Relaxed point defects in CdGa2S4 (C2)

Each is one defect in a periodic cell, named by the atoms that it adds and removes. Nearby atoms may have rearranged, and its site needn't be the most stable one. Unless it was free, the lattice is the bulk crystal's, which may come from another functional.

P in place of one S atom (Cd8Ga16PS31, charge -1), relaxed in r2SCAN:
56
Lattice="0 -11.1488 0 -5.0217 0 10.1445 -11.6161 0 0.5282" pbc="T T T"
S -5.771 -8.28 0.386
Ga -1.688 -9.761 0.652
Ga -1.696 -4.185 0.671
Ga -7.474 -1.409 0.934
Ga -7.473 -6.99 0.963
S -3.581 -10.988 1.157
S -3.568 -5.391 1.205
S -9.396 -8.183 1.438
S -9.379 -2.612 1.439
S -6.935 -5.668 2.805
S -6.913 -0.106 2.779
S -12.732 -8.492 3.041
Cd -3.079 -6.997 3.026
S -12.716 -2.886 3.04
Cd -3.085 -1.43 3.019
Cd -8.88 -9.761 3.309
Cd -8.922 -4.204 3.329
S -4.948 -8.452 3.995
S -4.951 -2.878 3.988
S -10.784 -5.699 4.206
S -10.747 -0.106 4.228
Ga -6.508 -6.91 4.638
Ga -6.509 -1.337 4.624
Ga -12.307 -9.72 4.878
Ga -12.3 -4.145 4.862
S -2.512 -10.998 5.055
S -8.314 -8.191 5.321
S -8.29 -2.623 5.342
S -14.108 -5.413 5.606
Ga -4.304 -9.698 5.78
Ga -4.308 -4.135 5.779
Ga -10.097 -1.341 6.025
Ga -10.104 -6.839 6.114
S -5.863 -5.654 6.416
S -5.872 -0.078 6.412
S -11.662 -8.487 6.647
S -11.684 -2.854 6.637
Cd -7.741 -9.733 7.358
Cd -7.844 -4.305 7.427
S -3.876 -8.458 7.611
Cd -13.468 -7.001 7.628
S -3.892 -2.893 7.615
Cd -13.535 -1.409 7.623
P -9.917 -5.542 7.942
S -9.7 -0.109 7.868
S -7.275 -8.174 9.242
S -7.21 -2.595 9.218
S -13.048 -10.967 9.494
S -13.074 -5.407 9.522
Ga -9.224 -6.914 9.654
Ga -9.126 -1.428 9.705
Ga -14.958 -9.763 9.989
Ga -14.974 -4.2 10.002
S -5.019 -11.056 10.135
S -5.043 -5.485 10.129
S -10.825 -2.703 10.386

P in place of one S atom (Cd8Ga16PS31, charge +1), loosely relaxed in r2SCAN:
56
Lattice="0 -11.1488 0 -5.0217 0 10.1445 -11.6161 0 0.5282" pbc="T T T"
S -5.752 -2.645 0.332
S -11.574 -5.323 0.534
S -11.428 -11.015 0.595
Ga -1.574 -9.785 0.643
S -5.464 -8.541 0.645
Ga -1.784 -4.207 0.738
Ga -7.102 -7.111 0.885
Ga -7.397 -1.288 0.942
S -3.462 -10.995 1.147
S -3.589 -5.48 1.215
S -9.2 -8.025 1.291
S -9.308 -2.517 1.514
S -6.9 -5.666 2.726
S -6.938 -0.04 2.835
S -12.721 -8.46 3.017
Cd -3.196 -1.465 3.033
Cd -3.122 -7.052 3.104
S -12.79 -2.896 3.073
Cd -8.956 -9.681 3.226
Cd -8.974 -4.329 3.261
S -5.053 -2.899 3.997
S -5.026 -8.412 4.08
S -10.769 -0.125 4.158
S -10.881 -5.691 4.287
Ga -6.584 -6.847 4.644
Ga -6.568 -1.331 4.656
Ga -12.368 -9.79 4.789
Ga -12.417 -4.129 4.919
S -2.584 -11.002 5.019
S -2.619 -5.393 5.138
S -8.407 -8.141 5.322
S -8.377 -2.659 5.304
Ga -4.36 -9.702 5.813
Ga -4.483 -4.138 5.817
Ga -10.138 -1.33 5.977
Ga -10.293 -7.002 6.065
S -6.12 -5.57 6.476
S -5.918 -0.087 6.459
S -11.734 -8.65 6.627
S -11.686 -2.871 6.676
Cd -7.789 -9.743 7.318
Cd -13.491 -7.074 7.538
Cd -8.19 -4.16 7.466
S -3.913 -2.717 7.511
S -3.892 -8.418 7.617
Cd -13.453 -1.308 7.589
S -9.724 -0.117 7.847
P -10.005 -5.911 8.127
S -11.96 -5.647 9.034
S -7.076 -8.205 9.174
S -7.251 -2.645 9.227
S -12.949 -10.902 9.463
Ga -9.116 -1.37 9.707
Ga -9.003 -7.2 9.831
Ga -14.845 -9.688 9.958
Ga -15.497 -3.549 10.088

P in place of one S atom (Cd8Ga16PS31, charge +3), loosely relaxed in r2SCAN:
56
Lattice="0 -11.1488 0 -5.0217 0 10.1445 -11.6161 0 0.5282" pbc="T T T"
S -5.772 -2.65 0.34
S -11.534 -11.09 0.554
S -11.573 -5.321 0.557
Ga -1.61 -9.802 0.66
Ga -7.332 -7.085 0.875
Ga -1.692 -4.167 0.873
Ga -7.43 -1.303 0.94
S -3.593 -10.862 1.137
S -9.267 -8.144 1.333
S -3.548 -5.387 1.481
S -9.331 -2.524 1.53
S -6.851 -5.748 2.686
S -6.912 -11.147 2.776
S -12.666 -8.489 3.011
Cd -3.232 -1.43 2.953
Cd -8.937 -4.374 3.212
S -12.736 -2.821 3.153
Cd -8.95 -9.728 3.329
Cd -2.966 -7.084 3.294
S -5.035 -2.93 3.94
S -4.999 -8.434 4.009
S -10.754 -0.177 4.176
S -10.809 -5.675 4.404
Ga -6.565 -6.899 4.64
Ga -6.541 -1.317 4.56
Ga -12.398 -9.878 4.751
S -2.604 -11.071 4.995
Ga -12.322 -4.069 4.981
S -8.346 -2.642 5.23
S -8.41 -8.123 5.403
S -14.12 -5.361 5.709
Ga -4.359 -4.125 5.749
Ga -4.368 -9.765 5.758
Ga -10.114 -1.342 6.019
Ga -10.376 -7.085 6.126
S -5.942 -0.117 6.401
S -5.92 -5.647 6.454
S -11.85 -8.71 6.596
S -11.598 -2.906 6.784
Cd -7.349 -3.749 7.268
Cd -7.739 -9.736 7.351
Cd -13.636 -7.148 7.53
S -3.945 -2.702 7.496
S -3.986 -8.505 7.605
Cd -13.428 -1.341 7.578
S -9.696 -0.085 7.847
P -10.429 -6.431 8.548
S -12.303 -5.6 9.146
S -6.987 -8.127 9.196
S -7.28 -2.607 9.4
S -12.987 -10.921 9.46
Ga -9.192 -1.315 9.728
S -10.604 -8.206 9.808
Ga -14.923 -9.789 9.944
Ga -8.63 -6.901 10.039
Ga -15.5 -3.538 10.081

P in place of one S atom (Cd8Ga16PS31, charge +2, atomic moments summing to 0.5 μB), relaxed in r2SCAN:
56
Lattice="0 -11.1488 0 -5.0217 0 10.1445 -11.6161 0 0.5282" pbc="T T T"
S -5.785 -8.115 0.297
S -5.744 -2.751 0.322
S -11.55 -5.471 0.566
Ga -1.63 -4.17 0.687
Ga -6.93 -6.35 0.835
P -11.32 -10.617 0.903
Ga -1.873 -9.698 0.87
Ga -7.422 -1.434 0.93
S -3.547 -5.384 1.117
S -3.68 -10.994 1.214
S -10.13 -8.926 1.411
S -9.423 -2.48 1.399
S -6.895 -0.096 2.759
S -7.012 -5.514 2.887
Cd -3.184 -6.885 3.08
S -12.714 -2.878 3.065
Cd -3.104 -1.447 3.06
S -12.849 -8.415 3.185
Cd -9.088 -4.082 3.303
Cd -8.889 -9.926 3.444
S -5.023 -8.444 3.901
S -4.971 -2.901 3.983
S -10.807 -5.713 4.213
S -10.845 -0.131 4.32
Ga -6.512 -6.9 4.632
Ga -6.506 -1.348 4.61
Ga -12.326 -4.153 4.883
Ga -12.356 -9.696 4.977
S -2.537 -11.004 5.081
S -2.529 -5.389 5.099
S -8.325 -8.193 5.291
S -8.318 -2.612 5.333
Ga -4.353 -9.702 5.67
Ga -4.349 -4.125 5.792
Ga -10.125 -6.908 6.023
Ga -10.137 -1.386 6.087
S -5.879 -0.072 6.398
S -5.859 -5.701 6.45
S -11.635 -8.463 6.748
S -11.628 -2.988 6.709
Cd -7.763 -9.783 7.335
Cd -7.677 -4.148 7.371
S -3.884 -8.486 7.536
Cd -13.51 -1.542 7.538
Cd -13.492 -6.978 7.613
S -3.964 -2.835 7.604
S -9.64 -5.68 7.854
S -9.696 -0.138 7.905
S -7.161 -8.253 9.245
S -7.153 -2.552 9.25
S -12.778 -11.063 9.328
S -13.073 -5.256 9.404
Ga -14.696 -9.993 9.528
Ga -9.016 -6.976 9.659
Ga -9.115 -1.45 9.727
Ga -15.005 -4.089 9.987

P in place of one S atom (Cd18Ga36PS71, atomic moments summing to 0.5 μB), relaxed in r2SCAN:
126
Lattice="5.8081 -13.936 -0.2641 -10.8298 2.7872 10.4086 -12.4024 2.7872 -9.3521" pbc="T T T"
S -10.19 0.194 -8.438
S -7.709 -8.476 -7.093
S -7.719 -2.878 -7.095
S -13.506 -0.099 -6.812
Cd -9.686 -6.991 -6.583
Cd -9.701 -1.403 -6.579
S -5.789 -5.684 -5.972
S -5.741 -11.251 -5.896
S -11.559 -2.882 -5.627
Ga -7.313 -9.724 -5.264
Ga -7.303 -4.136 -5.279
Ga -7.3 1.45 -5.245
Ga -13.104 -1.338 -4.978
S -3.315 -8.181 -4.811
S -9.103 -5.415 -4.545
S -9.097 0.156 -4.533
S -14.907 -2.617 -4.256
S -14.924 2.934 -4.283
Ga -5.161 -6.899 -4.151
Ga -5.09 -1.344 -4.102
Ga -10.911 -9.706 -3.841
Ga -10.903 -4.126 -3.838
Ga -10.903 1.448 -3.831
S -0.857 -11.227 -3.72
S -6.675 -8.468 -3.485
S -6.621 -2.922 -3.467
S -12.455 -5.666 -3.197
S -12.449 -0.096 -3.185
S -18.273 2.693 -2.934
Cd -2.72 -9.743 -2.763
Cd -2.675 -4.083 -2.77
Cd -8.533 -7.01 -2.513
Cd -8.484 -1.431 -2.506
S -4.69 -11.249 -2.261
P -4.525 -5.703 -2.293
S -4.69 -0.109 -2.263
Cd -14.316 -4.2 -2.23
Cd -14.317 1.373 -2.241
S -10.516 -8.473 -1.996
S -10.478 -2.897 -2
S -16.308 -0.094 -1.731
S -2.25 -8.157 -0.885
S -2.176 -2.547 -0.865
Ga 1.676 -9.755 -0.682
S -8.001 -5.418 -0.654
S -8.024 0.178 -0.648
S -13.833 -8.171 -0.378
S -13.831 -2.598 -0.375
Ga -4.114 -1.391 -0.404
S -13.836 2.98 -0.385
Ga -4.175 -6.959 -0.345
Ga -9.913 -4.196 -0.156
Ga -9.934 1.384 -0.154
Ga -9.94 -9.767 -0.146
S -19.651 0.191 -0.119
S -0.011 -11.039 -0.013
S -0.004 -5.474 0.004
Ga -15.74 -6.968 0.122
Ga -15.745 -1.396 0.114
S -5.796 -2.694 0.252
Ga 4.124 -12.552 0.413
S -5.808 -8.289 0.358
S -11.603 -5.471 0.523
S -11.617 0.1 0.525
Ga -1.69 -9.755 0.682
Ga -1.68 -4.184 0.694
S -17.422 -8.257 0.789
S -17.431 -2.685 0.776
S -17.43 2.882 0.794
S 2.22 -8.175 0.915
Ga -7.479 -1.408 0.941
Ga -7.5 -6.993 0.969
S -3.587 -10.971 1.178
S -3.585 -5.369 1.236
Ga -13.284 -4.184 1.215
S -3.6 0.2 1.187
Ga -13.295 1.391 1.205
S -9.42 -8.176 1.449
S -9.385 -2.611 1.434
Ga -19.107 -1.397 1.468
Ga -19.107 4.174 1.476
S -15.193 -5.385 1.712
S -15.204 0.19 1.706
S -1.112 -8.466 2.531
S -6.94 -5.675 2.801
S -6.911 -0.11 2.786
Cd -3.099 -1.421 3.029
S -12.722 2.702 3.04
S -12.727 -8.468 3.059
Cd -3.082 -6.983 3.067
S -12.72 -2.882 3.059
Cd -8.906 -9.776 3.304
Cd -8.918 -4.194 3.313
Cd -8.887 1.375 3.299
Cd -14.705 -6.984 3.572
Cd -14.719 -1.422 3.559
S 0.847 -11.245 3.72
S -4.959 -8.45 3.996
S -4.964 -2.889 3.983
S -10.762 -0.082 4.245
S -10.785 -5.658 4.259
Ga -0.702 -9.703 4.365
S -16.582 2.692 4.523
Ga -6.515 -6.911 4.634
Ga -6.508 -1.343 4.626
Ga -12.332 -4.111 4.905
Ga -12.309 1.47 4.874
S -2.51 -10.982 5.076
S -8.327 -8.192 5.338
S -8.317 -2.618 5.338
S -14.115 0.189 5.568
Ga -4.31 -9.691 5.788
Ga -4.314 -4.119 5.786
Ga -10.13 -6.904 6.048
Ga -10.117 -1.326 6.041
S -5.866 -5.664 6.424
S -11.675 -2.852 6.688
S -11.672 2.7 6.681
Cd -7.733 -9.77 7.37
Cd -7.733 -4.196 7.376
Cd -7.727 1.379 7.379
S -3.902 -8.459 7.627
S -9.725 -5.664 7.885
S -9.713 -0.096 7.884
S -7.249 -8.176 9.233
Ga -9.156 -1.397 9.734
